Relaxed point defects in Ti3Ga2N (P4132)

Each is one defect in a periodic cell, named by the atoms that it adds and removes. Nearby atoms may have rearranged, and its site needn't be the most stable one. Unless it was free, the lattice is the bulk crystal's, which may come from another functional.

One interstitial He atom (Ga16HeN8Ti24), relaxed in r2SCAN with the lattice free:
49
Lattice="6.8443 6.8615 0.0074 6.8582 -0.0065 6.8565 0.0062 -6.8752 -6.8563" pbc="T T T"
Ga 0.454 -6.417 -6.372
Ti 3.777 -2.728 -4.967
N 2.557 -4.369 -4.325
Ti 5.379 -0.319 -4.291
Ga 6.368 -2.983 -3.925
He 2.518 -2.27 -3.791
Ti 7.687 1.41 -3.716
Ti 4.277 -4.913 -3.172
Ga 9.773 -0.535 -2.947
Ga 2.932 -0.325 -2.843
N 5.984 0.832 -2.599
Ti 1.968 -3.281 -2.436
Ga 4.641 -2.21 -2.225
Ti 7.11 -0.888 -2.013
Ti 6.56 -4.308 -1.451
Ti 6.541 2.528 -1.448
Ga 9.061 1.171 -1.23
N 7.69 -2.597 -0.881
Ti 11.709 0.233 -0.868
Ti 4.837 0.257 -0.891
N 7.671 4.248 -0.843
Ga 3.911 -3.947 -0.495
Ga 3.907 2.932 -0.534
Ti 2.559 -1.467 -0.302
Ti 9.398 -1.473 -0.267
Ti 5.985 -2.007 0.26
Ti 5.989 4.857 0.256
Ga 7.276 0.535 0.396
Ti 8.277 -3.757 0.811
N 4.274 -0.881 0.836
N 11.131 -0.917 0.838
Ti 8.284 3.127 0.858
Ga 5.598 2.181 1.221
Ga 12.46 2.174 1.218
Ti 3.133 0.806 1.421
Ti 9.978 0.799 1.445
Ti 10.538 4.262 1.975
Ga 7.908 -1.094 2.058
Ga 8.058 5.609 2.19
Ti 5.377 -0.296 2.571
N 9.415 2.547 2.561
Ga 6.402 -2.966 2.922
Ti 7.701 1.413 3.153
Ti 11.145 1.986 3.686
N 5.988 0.835 4.285
Ti 8.827 3.69 4.273
Ga 11.502 4.645 4.628
Ti 7.131 -0.898 4.84
Ga 9.009 1.264 5.676

One interstitial B atom (BGa32N16Ti48), relaxed in r2SCAN with the lattice free:
97
Lattice="6.8692 6.8473 6.8293 -6.8513 6.8347 -6.8347 -6.8692 6.8293 6.8473" pbc="T T T"
Ga -5.616 5.611 -4.649
Ti -5.992 8.276 -3.698
Ga -3.912 6.36 -2.941
N -7.698 7.69 -2.574
Ti -4.86 10.542 -2.589
Ti -7.122 9.399 -1.433
Ga -4.651 8.069 -1.233
Ti -2.004 7.134 -0.874
N -5.993 11.114 -0.86
Ga -9.78 9.782 -0.471
Ga -2.94 9.779 -0.494
Ti -4.301 5.402 -0.269
Ti -11.138 12.235 -0.265
Ti -4.276 12.242 -0.286
Ti -1.137 4.762 0.264
Ti -7.71 11.693 0.276
Ti -0.833 11.69 0.265
Ga -6.354 7.328 0.486
N -2.555 12.818 0.841
N -2.621 6.031 0.877
Ti -5.414 9.993 0.857
N -9.424 12.821 0.862
Ga -1.234 2.175 1.224
Ga -8.068 9.037 1.237
Ga -1.254 9.049 1.229
Ti -3.713 7.714 1.439
Ti -10.557 14.525 1.444
Ti -3.698 14.521 1.431
Ti -3.198 4.27 2.012
Ti -10.009 11.112 2
Ti -3.144 11.123 1.978
Ga -5.626 12.454 2.194
Ga 1.23 5.623 2.292
Ti -1.411 13.408 2.544
Ti -1.468 6.57 2.59
N -4.286 9.413 2.569
Ti -8.29 13.403 2.567
N -4.28 16.232 2.561
Ga -0.535 3.884 2.949
Ga -7.338 10.747 2.947
Ga -0.458 10.743 2.918
Ti 0.871 8.258 3.116
Ti -5.987 15.108 3.146
Ti -5.998 8.278 3.154
Ti -2.577 8.83 3.696
Ti -9.424 15.658 3.699
Ti -2.555 15.669 3.693
Ga -3.929 6.361 3.913
Ga 2.996 6.371 3.907
Ga -3.893 13.195 3.88
N -7.71 7.693 4.289
N -0.858 7.702 4.266
Ti -4.854 10.543 4.258
Ti 2.004 10.529 4.259
N -7.721 14.53 4.27
Ti -4.857 17.373 4.27
Ga -9.078 11.473 4.632
Ga -2.147 11.476 4.613
Ga -2.216 4.653 4.658
Ga -9.039 18.312 4.65
Ti 0.268 5.982 4.84
Ti 0.305 12.824 4.839
Ti -6.576 12.85 4.89
Ti -7.143 9.382 5.419
Ti -0.262 9.401 5.387
Ti -7.118 16.217 5.413
Ga -4.658 8.071 5.623
Ga 2.2 8.06 5.601
Ga -4.592 14.92 5.589
Ti -1.988 7.124 5.988
Ti 4.887 7.12 5.981
N -5.998 11.148 6.024
N 0.871 11.111 5.969
Ti -1.929 13.983 5.975
N -5.986 17.946 5.984
Ga -2.918 9.756 6.349
Ga 3.889 9.755 6.334
Ti -3.99 12.235 6.467
Ti -0.826 11.703 7.108
B -5.998 12.195 7.071
Ga -6.37 7.318 7.33
Ga 0.489 7.322 7.317
Ga -6.358 14.264 7.328
Ti -5.42 10.014 7.726
Ti 1.437 9.981 7.682
N -2.506 12.848 7.736
Ti -5.395 16.812 7.688
Ga -1.215 9.031 8.065
Ti -3.659 14.562 8.276
Ti -3.123 11.098 8.84
Ga 1.227 12.457 9.034
N -4.275 9.394 9.406
Ti -1.414 13.41 9.42
N -4.269 16.238 9.408
Ga -0.476 10.738 9.774
Ti -2.55 15.667 10.536
Ti 0.287 12.828 11.699

One interstitial C atom (CGa32N16Ti48), relaxed in r2SCAN with the lattice free:
97
Lattice="6.8784 6.879 -6.8138 -6.8558 6.8183 -6.852 -6.8176 6.8472 6.8427" pbc="T T T"
Ti -1.375 13.402 -11.102
Ti -2.554 15.667 -9.983
Ga -3.883 13.202 -9.764
N -0.856 14.465 -9.457
Ti 2.027 10.557 -9.39
Ga -2.172 11.472 -9.028
Ti 0.311 12.823 -8.808
Ti -0.24 9.402 -8.266
Ga -4.636 8.074 -8.088
Ga 2.251 8.109 -8.055
Ga -4.626 14.92 -8.061
N 0.894 11.135 -7.674
Ti -1.997 13.912 -7.681
Ga -2.926 9.779 -7.317
Ga -2.904 16.628 -7.321
Ti -4.263 12.25 -7.105
Ti -0.818 11.698 -6.549
Ga -6.327 7.319 -6.377
Ga -6.336 14.171 -6.353
Ga 0.487 7.371 -6.332
N -2.588 6.006 -5.984
Ti -5.398 9.995 -5.984
Ti 1.479 10.02 -5.977
N -2.541 12.824 -5.967
Ti -5.354 16.843 -5.986
N 4.431 6.067 -5.898
Ga -1.215 9.074 -5.597
Ga -8.027 15.892 -5.618
Ti -3.689 7.706 -5.408
Ti 3.216 7.756 -5.387
Ti -3.664 14.549 -5.39
Ti -3.137 11.139 -4.833
Ga -5.607 5.59 -4.664
Ga 1.283 5.664 -4.638
Ga -5.61 12.458 -4.625
Ti -1.411 6.585 -4.285
N -4.266 9.426 -4.264
N 2.604 9.449 -4.263
Ti -8.265 13.408 -4.287
Ti -1.384 13.437 -4.264
N -4.222 16.276 -4.267
Ga -7.351 10.722 -3.937
Ga -0.446 10.78 -3.891
Ga -7.261 17.596 -3.897
Ti -5.961 8.261 -3.721
Ti 0.891 8.308 -3.69
Ti -5.934 15.141 -3.697
Ti -9.377 15.682 -3.154
Ti -2.56 8.841 -3.135
Ti -2.494 15.719 -3.141
Ga -3.847 13.241 -2.957
Ga -3.898 6.353 -2.948
Ti 2.004 3.725 -2.577
N -0.835 7.722 -2.568
Ti 2.034 10.575 -2.554
N -7.682 14.576 -2.583
Ti -4.899 10.542 -2.537
Ga -2.175 4.661 -2.212
Ga -9.077 11.509 -2.25
Ga -2.126 11.524 -2.191
Ti 0.297 6.014 -1.981
Ti -6.553 12.93 -2.001
Ti 0.359 12.87 -1.978
Ti -0.251 2.59 -1.454
Ti -7.217 9.11 -1.458
Ti -0.232 9.433 -1.431
Ga -4.624 8.07 -1.233
N -6.462 10.795 -1.085
N 0.877 4.304 -0.854
Ti -1.964 7.143 -0.857
N 0.921 11.156 -0.852
Ti -8.801 13.969 -0.859
Ti -1.848 14.054 -0.847
C -5.608 11.64 -0.595
Ga -2.922 2.953 -0.503
Ga -2.895 9.805 -0.478
Ti -4.26 5.411 -0.283
Ti -11.088 12.234 -0.294
Ti -3.9 12.4 -0.258
Ti -0.836 4.882 0.268
Ti -7.774 11.704 0.271
Ti -0.764 11.745 0.286
Ga -6.349 7.305 0.473
Ti -5.366 10.055 0.831
N -2.546 6.011 0.852
Ga -1.204 2.208 1.205
Ga -8.072 9.014 1.241
Ti -3.662 7.737 1.422
Ti -3.135 4.285 1.972
Ti -9.968 11.109 1.976
Ti -3.073 11.134 2.02
Ga -5.606 5.62 2.176
N -4.238 9.437 2.56
Ga -7.281 10.781 2.904
Ti -5.957 8.309 3.121
Ga -3.903 6.395 3.882
N -7.646 7.715 4.251

One interstitial F atom (FGa32N16Ti48), relaxed in r2SCAN with the lattice free:
97
Lattice="6.8548 6.8548 -6.8402 -6.8548 6.8402 -6.8548 -6.8402 6.8548 6.8548" pbc="T T T"
Ti -1.428 13.422 -11.155
Ga -0.471 10.745 -10.73
Ti -2.563 15.682 -10.002
Ti 2.003 10.547 -9.412
N -0.853 14.551 -9.421
Ga -2.193 11.506 -9.061
Ti 0.287 12.845 -8.839
Ti -0.262 9.42 -8.296
Ga 2.208 8.087 -8.057
Ga -4.635 14.918 -8.085
N 0.865 11.136 -7.705
Ti -1.979 13.977 -7.715
Ga -2.929 9.779 -7.37
Ti -4.274 12.254 -7.147
Ti -0.847 11.712 -6.594
Ga 0.483 7.338 -6.365
Ga -6.338 7.35 -6.359
Ga -6.345 14.172 -6.371
Ti -5.421 9.993 -6.028
Ti 1.433 10.02 -5.979
N -2.563 12.837 -6.011
Ti -5.388 16.835 -5.972
Ga -1.229 9.046 -5.634
Ga -8.037 15.897 -5.622
Ti -3.696 7.681 -5.441
Ti 3.146 7.737 -5.408
Ti -3.684 14.56 -5.417
Ti -3.161 11.097 -4.94
Ga -5.609 5.606 -4.652
Ga 1.229 5.624 -4.655
Ga -5.614 12.46 -4.663
Ti -1.434 6.562 -4.294
N -4.319 9.369 -4.339
N 2.576 9.438 -4.272
Ti -8.275 13.427 -4.289
Ti -1.408 13.449 -4.347
N -4.252 16.265 -4.271
Ga -7.35 10.76 -3.93
Ga -0.457 10.769 -3.93
Ti -6.008 8.268 -3.716
Ti 0.871 8.292 -3.704
Ti -5.958 15.122 -3.689
Ti -2.592 8.769 -3.181
Ti -9.392 15.692 -3.162
Ti -2.547 15.674 -3.136
Ga -10.71 13.217 -2.964
Ga -3.91 6.339 -2.949
Ga 2.95 6.371 -2.949
Ga -3.91 13.232 -2.94
Ti 1.993 3.707 -2.583
N -0.852 7.698 -2.583
Ti -4.92 10.528 -2.612
Ti 1.985 10.573 -2.567
N -7.685 14.554 -2.573
Ga -2.487 11.202 -2.507
Ga -2.183 4.648 -2.213
Ga -9.041 11.496 -2.203
Ti 0.288 5.994 -1.999
Ti -6.574 12.842 -1.997
Ti 0.427 12.971 -2.018
Ti -7.127 9.415 -1.455
Ti -0.266 2.554 -1.448
Ti -0.239 9.362 -1.428
F -1.357 12.332 -1.377
Ga -4.642 8.075 -1.249
Ga -11.472 14.935 -1.249
N 0.862 4.288 -0.873
Ti -1.976 7.115 -0.867
N -5.991 11.126 -0.872
N 0.878 11.113 -0.865
Ti -8.819 13.976 -0.864
Ti -1.998 14.116 -0.738
Ga -2.944 2.978 -0.491
Ga -9.784 9.784 -0.498
Ga -2.92 9.779 -0.477
Ti -4.269 5.413 -0.282
Ti -11.134 12.26 -0.287
Ti -4.327 12.281 -0.26
Ti -0.844 4.87 0.267
Ti -7.694 11.71 0.268
Ti -0.718 11.691 0.407
Ga -6.351 7.344 0.463
N -2.553 6.004 0.845
N -9.401 12.836 0.842
Ti -5.397 10.005 0.851
N -2.576 12.844 0.858
Ga -1.229 2.216 1.226
Ga -8.065 9.054 1.209
Ti -3.669 7.73 1.413
Ti -3.142 4.297 1.983
Ti -9.982 11.125 1.973
Ti -3.116 11.142 1.965
Ga -5.602 5.652 2.188
N -4.251 9.437 2.556
Ga -7.318 10.76 2.93
Ti -5.952 8.301 3.126
N -7.7 7.712 4.244
